Relaxed crystal structures

CrRu (P63/mmc), relaxed in r2SCAN:
{"group": "P6_3/mmc", "cell": {"a": 4.699, "c": 7.883}, "sites": [["Cr", "6h", 0.1777, 0.3554, 0.25], ["Ru", "2a", 0, 0, 0], ["Ru", "4f", "1/3", "2/3", 0.5658]]}

ErNiRu (Imma), relaxed in r2SCAN:
{"group": "Imma", "cell": {"a": 5.027, "b": 5.072, "c": 7.509}, "sites": [["Er", "4e", 0, 0.25, 0.6226], ["Ni", "4a", 0, 0, 0], ["Ru", "4c", 0.25, 0.25, 0.25]]}

Ru4ZnSi3 (P4/mmm), relaxed in r2SCAN:
{"group": "P4/mmm", "cell": {"a": 4.128, "c": 5.869}, "sites": [["Ru", "4i", 0, 0.5, 0.2585], ["Zn", "1a", 0, 0, 0], ["Si", "1b", 0, 0, 0.5], ["Si", "1c", 0.5, 0.5, 0], ["Si", "1d", 0.5, 0.5, 0.5]]}

NbRu2 (P63/mmc), relaxed in r2SCAN:
{"group": "P6_3/mmc", "cell": {"a": 4.369, "c": 5.43}, "sites": [["Nb", "2c", "1/3", "2/3", 0.25], ["Ru", "2a", 0, 0, 0], ["Ru", "2d", "1/3", "2/3", 0.75]]}

V2RuPt (Cmmm), relaxed in r2SCAN:
{"group": "Cmmm", "cell": {"a": 7.16, "b": 7.79, "c": 3.958}, "sites": [["V", "2a", 0, 0, 0], ["V", "2b", 0.5, 0, 0], ["V", "4j", 0, 0.2111, 0.5], ["Ru", "4h", 0.2812, 0, 0.5], ["Pt", "4e", 0.25, 0.25, 0]]}

V2RuPt (Cmmm), relaxed in PBEsol:
{"group": "Cmmm", "cell": {"a": 7.163, "b": 7.703, "c": 3.916}, "sites": [["V", "2a", 0, 0, 0], ["V", "2b", 0.5, 0, 0], ["V", "4j", 0, 0.214, 0.5], ["Ru", "4h", 0.2786, 0, 0.5], ["Pt", "4e", 0.25, 0.25, 0]]}

MoRu (Cmmm), relaxed in r2SCAN:
{"group": "Cmmm", "cell": {"a": 6.055, "b": 6.733, "c": 2.869}, "sites": [["Mo", "4g", 0.2062, 0, 0], ["Ru", "4j", 0, 0.2855, 0.5]]}

NdNiRu (Imma), relaxed in r2SCAN:
{"group": "Imma", "cell": {"a": 5.055, "b": 5.309, "c": 7.705}, "sites": [["Nd", "4e", 0, 0.25, 0.6211], ["Ni", "4a", 0, 0, 0], ["Ru", "4c", 0.25, 0.25, 0.25]]}

ScNiRu (Imma), relaxed in r2SCAN:
{"group": "Imma", "cell": {"a": 4.893, "b": 4.953, "c": 7.326}, "sites": [["Sc", "4e", 0, 0.25, 0.6268], ["Ni", "4c", 0.25, 0.25, 0.25], ["Ru", "4a", 0, 0, 0]]}

Ta5Ru6Cu (Immm), relaxed in r2SCAN:
{"group": "Immm", "cell": {"a": 4.412, "b": 6.256, "c": 13.212}, "sites": [["Ta", "2a", 0, 0, 0], ["Ta", "4i", 0, 0, 0.3406], ["Ta", "4j", 0.5, 0, 0.1651], ["Ru", "4h", 0, 0.251, 0.5], ["Ru", "8l", 0, 0.2489, 0.1691], ["Cu", "2d", 0.5, 0, 0.5]]}
